Relaxed structures: Pmn21 Cu2HgSiS4(010) on P-3m1 SnS2(0001)

1 cell of Cu2HgSiS4(010) on 4 of SnS2(0001), with [001] along [1-100]; the film is strained by +1.6% and −3.3% in the plane and +1.3% along its normal. The learned potential PET-MAD placed the film on the substrate, for up to three pairs of terminations. DFT then relaxed up to 6 Å on each side of the interface, with the rest of the substrate held and the rest of the film rigid, and the same atoms of each slab alone.

The interface (16 Cu, 8 Hg, 64 S, 8 Si and 16 Sn atoms), relaxed in r2SCAN+rVV10:
112
Lattice="0 6.3461 0 -7.3279 0 0 0 0 60.48" pbc="T T F"
S -5.494 1.06 6.713
S -1.83 1.06 6.713
S -7.326 4.234 6.713
S -3.662 4.234 6.713
Sn -7.326 0.003 8.177
Sn -3.662 0.003 8.177
Sn -5.494 3.176 8.177
Sn -1.83 3.176 8.177
S -3.664 2.118 9.641
S 0 2.118 9.641
S -5.496 5.291 9.641
S -1.832 5.291 9.641
S -5.496 1.058 12.638
S -1.832 1.058 12.638
S -3.664 4.231 12.638
S 0 4.231 12.638
Sn -3.664 0 14.101
Sn 0 0 14.101
Sn -5.496 3.173 14.101
Sn -1.832 3.173 14.101
S -3.664 2.115 15.565
S 0 2.115 15.565
S -5.496 5.288 15.565
S -1.832 5.288 15.565
S -5.496 1.058 18.566
S -1.832 1.058 18.566
S -3.664 4.231 18.566
S 0 4.231 18.566
Sn -3.664 0 20.029
Sn 0 0 20.029
Sn -5.496 3.173 20.029
Sn -1.832 3.173 20.029
S -3.664 2.115 21.493
S 0 2.115 21.493
S -5.496 5.288 21.493
S -1.832 5.288 21.493
S -5.489 1.037 24.447
S -1.81 1.037 24.447
S -7.314 4.23 24.483
S -3.649 4.244 24.494
Sn -7.313 0.015 25.926
Sn -3.649 0.016 25.917
Sn -5.488 3.153 25.929
Sn -1.81 3.153 25.93
S -3.648 2.109 27.346
S -7.312 2.121 27.388
S -5.495 5.311 27.458
S -1.802 5.311 27.458
Cu -5.443 5.116 29.784
Cu -1.847 5.114 29.786
S -5.33 2.853 29.945
S -1.956 2.851 29.943
S -3.644 6.253 30.624
Si -3.643 2.06 30.914
S -7.308 5.73 31.055
Hg -7.307 1.895 31.166
Hg -3.639 5.065 32.895
S -3.639 2.546 33.004
Si -7.305 5.179 33.16
S -7.304 3.066 33.438
Cu -5.471 1.923 34.167
Cu -1.808 1.924 34.172
S -5.642 6.01 34.22
S -1.638 6.012 34.221
S -5.301 2.855 36.264
S -1.98 2.859 36.268
Cu -5.484 5.128 36.361
Cu -1.789 5.134 36.362
S -3.642 6.226 37.149
Si -3.643 2.013 37.313
Hg -7.304 1.91 37.56
S -7.304 5.728 37.624
S -3.639 2.555 39.392
Hg -3.635 5.086 39.459
Si -7.302 5.187 39.702
S -7.303 3.054 39.869
Cu -5.453 1.96 40.653
Cu -1.821 1.958 40.654
S -5.642 6.031 40.75
S -1.632 6.03 40.752
S -5.301 2.855 42.768
S -1.98 2.859 42.772
Cu -5.484 5.128 42.865
Cu -1.789 5.134 42.867
S -3.642 6.226 43.653
Si -3.643 2.013 43.818
Hg -7.304 1.91 44.064
S -7.304 5.728 44.128
S -3.639 2.555 45.896
Hg -3.635 5.086 45.963
Si -7.302 5.187 46.206
S -7.303 3.054 46.373
Cu -5.453 1.96 47.157
Cu -1.821 1.958 47.158
S -5.642 6.031 47.254
S -1.632 6.03 47.256
S -5.347 2.859 49.263
S -1.926 2.858 49.263
Cu -5.5 5.134 49.373
Cu -1.771 5.135 49.377
S -3.636 6.241 50.102
Si -3.638 2.028 50.234
Hg -7.302 1.904 50.712
S -7.299 5.696 50.656
S -3.636 2.642 52.284
Hg -3.637 5.195 52.484
Si -7.3 5.256 52.784
Cu -5.563 1.802 52.989
Cu -1.706 1.8 52.993
S -7.299 3.143 53.193
S -5.625 6.087 53.779
S -1.649 6.084 53.779

The strained slab of Pmn21 Cu2HgSiS4(010) alone (16 Cu, 8 Hg, 32 S and 8 Si atoms), relaxed in r2SCAN+rVV10:
64
Lattice="0 6.3461 0 -7.3279 0 0 0 0 38.4" pbc="T T F"
S -5.304 2.923 7.174
S -1.964 2.923 7.173
S -3.636 6.331 7.798
Cu -5.37 4.995 7.953
Cu -1.901 4.995 7.952
Si -3.634 2.115 8.199
Hg -7.298 2.053 8.462
S -7.3 5.843 8.66
S -3.634 2.561 10.316
Hg -3.634 5.125 10.263
Si -7.299 5.221 10.711
S -7.299 3.089 10.839
Cu -5.438 1.977 11.582
Cu -1.83 1.978 11.587
S -5.597 6.048 11.696
S -1.673 6.048 11.697
S -5.296 2.875 13.706
S -1.975 2.879 13.71
Cu -5.48 5.148 13.803
Cu -1.784 5.154 13.805
S -3.638 6.246 14.591
Si -3.638 2.033 14.755
Hg -7.3 1.93 15.002
S -7.299 5.748 15.066
S -3.634 2.575 16.834
Hg -3.63 5.105 16.901
Si -7.297 5.207 17.145
S -7.299 3.074 17.311
Cu -5.448 1.98 18.095
Cu -1.817 1.978 18.096
S -1.627 6.05 18.194
S -5.637 6.051 18.192
S -5.296 2.875 20.21
S -1.975 2.879 20.214
Cu -5.48 5.148 20.307
Cu -1.784 5.154 20.309
S -3.638 6.246 21.095
Si -3.638 2.033 21.26
Hg -7.3 1.93 21.506
S -7.299 5.748 21.57
S -3.634 2.575 23.338
Hg -3.63 5.105 23.405
Si -7.297 5.207 23.649
S -7.299 3.074 23.815
Cu -5.448 1.98 24.599
Cu -1.817 1.978 24.6
S -1.627 6.05 24.698
S -5.637 6.051 24.696
S -5.342 2.879 26.705
S -1.921 2.878 26.705
Cu -5.495 5.154 26.815
Cu -1.766 5.155 26.819
S -3.632 6.261 27.544
Si -3.634 2.048 27.676
S -7.295 5.716 28.098
Hg -7.298 1.924 28.154
S -3.631 2.662 29.727
Hg -3.632 5.215 29.927
Si -7.296 5.276 30.226
Cu -5.559 1.822 30.431
Cu -1.701 1.82 30.435
S -7.294 3.162 30.635
S -5.62 6.107 31.221
S -1.644 6.104 31.221
